Relaxed structures: Pbam Ti9Se2(010) on Pm-3m YMg(100)

5 cells of Ti9Se2(010) on 8 of YMg(100), with [101] along [010]; the film is strained by +0.1% and −1.9% in the plane and +1.1% along its normal. The learned potential PET-MAD placed the film on the substrate, for up to three pairs of terminations. DFT then relaxed up to 6 Å on each side of the interface, with the rest of the substrate held and the rest of the film rigid, and the same atoms of each slab alone.

The interface (32 Mg, 20 Se, 90 Ti and 32 Y atoms), relaxed in r2SCAN+rVV10:
174
Lattice="7.6049 0 0 0 15.2098 0 0 0 43.2" pbc="T T F"
Mg 1.901 1.901 6.913
Mg 5.703 1.901 6.913
Mg 1.901 5.703 6.913
Mg 5.703 5.703 6.913
Mg 1.901 9.506 6.913
Mg 5.703 9.506 6.913
Mg 1.901 13.308 6.913
Mg 5.703 13.308 6.913
Y 3.8 0 8.856
Y 7.603 0 8.856
Y 3.8 3.802 8.856
Y 7.603 3.802 8.856
Y 3.8 7.605 8.856
Y 7.603 7.605 8.856
Y 3.8 11.407 8.856
Y 7.603 11.407 8.856
Mg 1.903 1.901 10.767
Mg 5.705 1.901 10.767
Mg 1.903 5.703 10.767
Mg 5.705 5.703 10.767
Mg 1.903 9.506 10.767
Mg 5.705 9.506 10.767
Mg 1.903 13.308 10.767
Mg 5.705 13.308 10.767
Y 0 0 12.64
Y 3.803 0 12.64
Y 0 3.803 12.64
Y 3.803 3.803 12.64
Y 0 7.605 12.64
Y 3.803 7.605 12.64
Y 0 11.407 12.64
Y 3.803 11.407 12.64
Mg 1.901 1.901 14.542
Mg 5.704 1.901 14.542
Mg 1.901 5.704 14.542
Mg 5.704 5.704 14.542
Mg 1.901 9.506 14.542
Mg 5.704 9.506 14.542
Mg 1.901 13.309 14.542
Mg 5.704 13.309 14.542
Y 0.002 0.046 16.381
Y 0.006 11.361 16.401
Y 3.829 11.419 16.384
Y 3.817 15.189 16.362
Y 0.009 3.797 16.461
Y 3.778 3.854 16.501
Y 0.032 7.565 16.498
Y 3.786 7.618 16.499
Mg 1.85 13.268 18.12
Mg 1.949 1.856 18.238
Mg 5.761 9.591 18.25
Mg 5.839 13.325 18.166
Mg 5.614 1.873 18.288
Mg 5.692 5.623 18.406
Mg 1.978 9.689 18.438
Mg 1.865 5.654 18.514
Y 3.788 15.07 19.956
Y 4.108 11.58 20.096
Y 0.034 0.013 20.174
Y 7.516 3.485 20.19
Y 7.591 7.917 20.232
Y 3.849 7.628 20.269
Y 0.123 11.752 20.525
Y 3.544 3.456 20.573
Se 2.379 12.819 22.167
Ti 3.08 10.044 22.331
Ti 6.404 1.273 22.532
Se 5.588 3.758 22.517
Se 0.593 9.693 22.454
Ti 5.248 13.409 22.475
Se 3.926 0.648 22.579
Se 6.928 6.677 22.625
Ti 1.925 7.329 22.672
Ti 0.641 4.387 22.857
Ti 1.494 1.747 23.002
Ti 5.833 10.712 23.12
Ti 0.123 14.164 23.277
Ti 3.242 5.038 23.448
Ti 4.567 7.926 23.355
Ti 0.907 11.592 24.176
Ti 4.11 2.484 24.332
Ti 2.643 14.535 24.338
Ti 3.669 11.951 24.424
Ti 5.711 5.48 24.51
Ti 7.12 8.514 24.474
Ti 2.293 9.162 24.716
Ti 6.933 2.879 24.778
Ti 5.463 15.117 24.774
Ti 0.961 5.981 24.898
Ti 6.141 12.586 25.324
Ti 1.794 3.469 25.439
Ti 0.451 0.597 25.468
Ti 3.449 6.773 25.534
Ti 4.792 9.763 25.625
Ti 4.176 4.315 26.423
Ti 7.331 10.431 26.443
Ti 1.052 13.35 26.354
Ti 2.78 1.226 26.491
Ti 5.779 7.374 26.535
Ti 2.45 10.935 26.738
Ti 3.926 13.931 26.74
Ti 5.449 1.788 26.764
Ti 7.003 4.814 26.796
Ti 0.9 7.891 26.783
Ti 0.424 2.414 27.727
Ti 1.945 5.456 27.727
Ti 3.466 8.498 27.727
Ti 4.987 11.54 27.727
Ti 6.508 14.582 27.727
Se 4.168 0.539 28.615
Se 5.689 3.581 28.615
Se 7.21 6.623 28.615
Se 1.126 9.665 28.615
Se 2.647 12.707 28.615
Ti 3.123 2.951 28.815
Ti 4.644 5.993 28.815
Ti 6.165 9.035 28.815
Ti 0.081 12.077 28.815
Ti 1.602 15.119 28.815
Ti 6.168 1.426 30.057
Ti 0.084 4.468 30.057
Ti 1.605 7.51 30.057
Ti 3.126 10.552 30.057
Ti 4.647 13.594 30.057
Se 1.127 2.059 30.259
Se 2.648 5.101 30.259
Se 4.169 8.143 30.259
Se 5.69 11.185 30.259
Se 7.211 14.227 30.259
Ti 3.465 0.9 31.145
Ti 4.986 3.942 31.145
Ti 6.507 6.984 31.145
Ti 0.423 10.026 31.145
Ti 1.944 13.068 31.145
Ti 0.88 0.283 32.082
Ti 2.401 3.325 32.082
Ti 3.922 6.367 32.082
Ti 5.443 9.409 32.082
Ti 6.964 12.451 32.082
Ti 7.257 2.793 32.389
Ti 1.173 5.835 32.389
Ti 2.694 8.877 32.389
Ti 4.215 11.919 32.389
Ti 5.736 14.961 32.389
Ti 4.804 2.121 33.368
Ti 6.325 5.163 33.368
Ti 0.241 8.205 33.368
Ti 1.762 11.247 33.368
Ti 3.283 14.289 33.368
Ti 2.314 1.469 34.16
Ti 3.835 4.511 34.16
Ti 5.356 7.553 34.16
Ti 6.877 10.595 34.16
Ti 0.793 13.637 34.16
Ti 7.152 0.951 34.476
Ti 1.068 3.993 34.476
Ti 2.589 7.035 34.476
Ti 4.11 10.077 34.476
Ti 5.631 13.119 34.476
Ti 4.556 0.345 35.468
Ti 6.077 3.387 35.468
Ti 7.598 6.429 35.468
Ti 1.514 9.471 35.468
Ti 3.035 12.513 35.468
Ti 3.377 2.837 36.217
Ti 4.898 5.879 36.217
Ti 6.419 8.921 36.217
Ti 0.335 11.963 36.217
Ti 1.856 15.005 36.217
Se 0.832 2.209 36.333
Se 2.353 5.251 36.333
Se 3.874 8.293 36.333
Se 5.395 11.335 36.333
Se 6.916 14.377 36.333

The strained slab of Pbam Ti9Se2(010) alone (20 Se and 90 Ti atoms), relaxed in r2SCAN+rVV10:
110
Lattice="7.6049 0 0 0 15.2098 0 0 0 26.88" pbc="T T F"
Se 3.973 0.663 6.468
Se 5.499 3.725 6.465
Se 7.053 6.756 6.492
Se 0.932 9.793 6.467
Se 2.462 12.853 6.465
Ti 3.454 10.441 6.647
Ti 6.494 1.312 6.658
Ti 0.439 4.337 6.727
Ti 1.975 7.388 6.736
Ti 5.01 13.464 6.718
Ti 1.56 1.804 7.409
Ti 4.678 8.021 7.416
Ti 6.133 10.919 7.414
Ti 0.109 14.086 7.414
Ti 3.14 4.889 7.454
Ti 4.183 2.46 8.361
Ti 5.725 5.522 8.371
Ti 7.248 8.554 8.393
Ti 1.145 11.602 8.351
Ti 2.675 14.635 8.384
Ti 6.98 2.955 8.728
Ti 2.446 9.076 8.729
Ti 3.954 12.078 8.726
Ti 5.492 15.142 8.734
Ti 0.949 5.991 8.777
Ti 1.872 3.568 9.498
Ti 3.444 6.706 9.488
Ti 6.448 12.745 9.467
Ti 0.355 0.597 9.587
Ti 4.91 9.713 9.598
Ti 4.278 4.33 10.422
Ti 2.795 1.272 10.473
Ti 5.836 7.351 10.471
Ti 7.353 10.428 10.453
Ti 1.248 13.428 10.45
Ti 5.538 1.793 10.777
Ti 7.056 4.837 10.775
Ti 0.969 7.885 10.778
Ti 2.502 10.917 10.776
Ti 4.011 13.965 10.772
Ti 0.493 2.425 11.74
Ti 2.014 5.467 11.74
Ti 3.535 8.509 11.74
Ti 5.056 11.551 11.74
Ti 6.577 14.593 11.74
Se 4.237 0.549 12.628
Se 5.758 3.591 12.628
Se 7.279 6.633 12.628
Se 1.195 9.675 12.628
Se 2.716 12.717 12.628
Ti 3.192 2.962 12.828
Ti 4.713 6.003 12.828
Ti 6.234 9.045 12.828
Ti 0.149 12.087 12.828
Ti 1.671 15.129 12.828
Ti 6.237 1.436 14.07
Ti 0.153 4.478 14.07
Ti 1.674 7.52 14.07
Ti 3.195 10.562 14.07
Ti 4.716 13.604 14.07
Se 1.195 2.07 14.273
Se 2.716 5.112 14.273
Se 4.237 8.154 14.273
Se 5.758 11.196 14.273
Se 7.279 14.238 14.273
Ti 3.534 0.911 15.158
Ti 5.055 3.953 15.158
Ti 6.576 6.995 15.158
Ti 0.492 10.037 15.158
Ti 2.013 13.079 15.158
Ti 0.949 0.293 16.095
Ti 2.47 3.335 16.095
Ti 3.991 6.377 16.095
Ti 5.512 9.419 16.095
Ti 7.033 12.461 16.095
Ti 7.326 2.804 16.402
Ti 1.242 5.845 16.402
Ti 2.763 8.887 16.402
Ti 4.284 11.929 16.402
Ti 5.805 14.971 16.402
Ti 4.872 2.132 17.381
Ti 6.394 5.174 17.381
Ti 0.31 8.216 17.381
Ti 1.831 11.258 17.381
Ti 3.352 14.3 17.381
Ti 2.382 1.479 18.173
Ti 3.903 4.521 18.173
Ti 5.424 7.563 18.173
Ti 6.945 10.605 18.173
Ti 0.862 13.647 18.173
Ti 7.221 0.962 18.489
Ti 1.137 4.004 18.489
Ti 2.658 7.045 18.489
Ti 4.178 10.088 18.489
Ti 5.699 13.13 18.489
Ti 4.625 0.356 19.482
Ti 6.146 3.398 19.482
Ti 0.062 6.44 19.482
Ti 1.583 9.482 19.482
Ti 3.104 12.524 19.482
Ti 3.446 2.847 20.231
Ti 4.966 5.889 20.231
Ti 6.487 8.931 20.231
Ti 0.404 11.973 20.231
Ti 1.925 15.015 20.231
Se 0.901 2.219 20.346
Se 2.422 5.261 20.346
Se 3.943 8.303 20.346
Se 5.464 11.345 20.346
Se 6.985 14.387 20.346

The interface (32 Mg, 20 Se, 90 Ti and 32 Y atoms), relaxed in r2SCAN+rVV10:
174
Lattice="7.6049 0 0 0 15.2098 0 0 0 43.2" pbc="T T F"
Y 3.8 0.002 7.169
Y 7.602 0.002 7.169
Y 3.8 3.804 7.169
Y 7.602 3.804 7.169
Y 3.8 7.607 7.169
Y 7.602 7.607 7.169
Y 3.8 11.409 7.169
Y 7.602 11.409 7.169
Mg 1.901 1.904 8.996
Mg 5.703 1.904 8.996
Mg 1.901 5.707 8.996
Mg 5.703 5.707 8.996
Mg 1.901 9.509 8.996
Mg 5.703 9.509 8.996
Mg 1.901 13.312 8.996
Mg 5.703 13.312 8.996
Y 3.798 0.003 10.893
Y 7.601 0.003 10.893
Y 3.798 3.805 10.893
Y 7.601 3.805 10.893
Y 3.798 7.607 10.893
Y 7.601 7.607 10.893
Y 3.798 11.41 10.893
Y 7.601 11.41 10.893
Mg 1.901 1.901 12.785
Mg 5.704 1.901 12.785
Mg 1.901 5.704 12.785
Mg 5.704 5.704 12.785
Mg 1.901 9.506 12.785
Mg 5.704 9.506 12.785
Mg 1.901 13.309 12.785
Mg 5.704 13.309 12.785
Y 0 0 14.686
Y 3.803 0 14.686
Y 0 3.803 14.686
Y 3.803 3.803 14.686
Y 0 7.605 14.686
Y 3.803 7.605 14.686
Y 0 11.407 14.686
Y 3.803 11.407 14.686
Mg 5.717 1.877 16.437
Mg 1.937 5.666 16.385
Mg 5.677 5.71 16.407
Mg 1.86 1.891 16.494
Mg 1.993 9.729 16.795
Mg 5.615 9.697 16.86
Mg 5.629 13.136 16.874
Mg 1.925 13.174 16.929
Y 7.575 3.783 18.065
Y 0.054 7.472 18.161
Y 3.76 0.288 18.336
Y 3.868 3.907 18.276
Y 3.73 7.457 18.345
Y 7.42 0.036 18.778
Y 0.09 11.296 19.215
Y 4.01 11.186 19.862
Mg 1.932 2.236 20.076
Mg 1.593 5.447 20.148
Mg 2.082 13.672 20.231
Mg 5.976 5.523 20.253
Mg 5.922 8.583 20.335
Mg 5.702 2.401 20.577
Mg 1.527 8.771 20.779
Mg 4.839 14.474 20.978
Se 6.995 0.209 22.228
Ti 3.494 3.899 22.232
Ti 0.242 12.968 22.203
Se 3.951 9.349 22.251
Se 5.361 12.287 22.334
Ti 2.007 0.608 22.435
Se 0.954 3.152 22.409
Ti 4.818 6.848 22.427
Se 2.331 6.267 22.458
Ti 6.69 10.024 22.506
Ti 7.503 7.331 22.977
Ti 1.656 10.77 23.021
Ti 6.068 4.41 23.106
Ti 2.941 13.33 23.088
Ti 4.601 1.437 23.234
Ti 2.543 8.159 24.142
Ti 5.562 14.165 24.137
Ti 7.172 1.959 24.212
Ti 1.062 4.981 24.258
Ti 4.122 11.062 24.259
Ti 2.418 2.467 24.548
Ti 5.428 8.545 24.534
Ti 0.705 14.571 24.52
Ti 3.857 5.51 24.556
Ti 6.934 11.733 24.562
Ti 0.268 9.271 25.169
Ti 3.23 0.012 25.259
Ti 4.887 3.166 25.335
Ti 6.377 6.16 25.273
Ti 1.771 12.303 25.495
Ti 5.696 0.761 26.219
Ti 7.244 3.845 26.324
Ti 1.162 6.928 26.252
Ti 2.652 9.887 26.302
Ti 4.242 12.975 26.298
Ti 0.885 1.327 26.575
Ti 2.414 4.347 26.589
Ti 3.915 7.411 26.553
Ti 5.44 10.436 26.58
Ti 6.982 13.47 26.598
Ti 3.444 1.943 27.541
Ti 4.965 4.985 27.541
Ti 6.486 8.027 27.541
Ti 0.402 11.069 27.541
Ti 1.923 14.111 27.541
Se 7.189 0.067 28.429
Se 1.105 3.109 28.429
Se 2.626 6.151 28.429
Se 4.146 9.193 28.429
Se 5.668 12.235 28.429
Ti 6.143 2.48 28.629
Ti 0.059 5.522 28.629
Ti 1.58 8.564 28.629
Ti 3.101 11.606 28.629
Ti 4.622 14.648 28.629
Ti 1.583 0.955 29.87
Ti 3.104 3.997 29.87
Ti 4.625 7.038 29.87
Ti 6.146 10.08 29.87
Ti 0.062 13.122 29.87
Se 4.147 1.588 30.073
Se 5.668 4.63 30.073
Se 7.189 7.672 30.073
Se 1.105 10.714 30.073
Se 2.626 13.756 30.073
Ti 6.485 0.429 30.959
Ti 0.402 3.471 30.959
Ti 1.923 6.513 30.959
Ti 3.443 9.555 30.959
Ti 4.964 12.597 30.959
Ti 5.422 2.854 31.896
Ti 6.943 5.896 31.896
Ti 0.859 8.938 31.896
Ti 2.38 11.98 31.896
Ti 3.901 15.022 31.896
Ti 2.673 2.322 32.203
Ti 4.194 5.364 32.203
Ti 5.715 8.406 32.203
Ti 7.236 11.448 32.203
Ti 1.152 14.49 32.203
Ti 0.219 1.65 33.182
Ti 1.74 4.692 33.182
Ti 3.261 7.734 33.182
Ti 4.782 10.776 33.182
Ti 6.303 13.818 33.182
Ti 5.334 0.998 33.974
Ti 6.855 4.039 33.974
Ti 0.771 7.081 33.974
Ti 2.292 10.123 33.974
Ti 3.813 13.165 33.974
Ti 2.567 0.48 34.29
Ti 4.088 3.522 34.29
Ti 5.609 6.564 34.29
Ti 7.13 9.606 34.29
Ti 1.046 12.648 34.29
Ti 1.493 2.916 35.282
Ti 3.014 5.958 35.282
Ti 4.535 9 35.282
Ti 6.056 12.042 35.282
Ti 7.577 15.084 35.282
Ti 6.397 2.366 36.031
Ti 0.313 5.408 36.031
Ti 1.834 8.45 36.031
Ti 3.355 11.492 36.031
Ti 4.876 14.534 36.031
Se 3.853 1.737 36.147
Se 5.374 4.779 36.147
Se 6.895 7.821 36.147
Se 0.811 10.863 36.147
Se 2.332 13.905 36.147
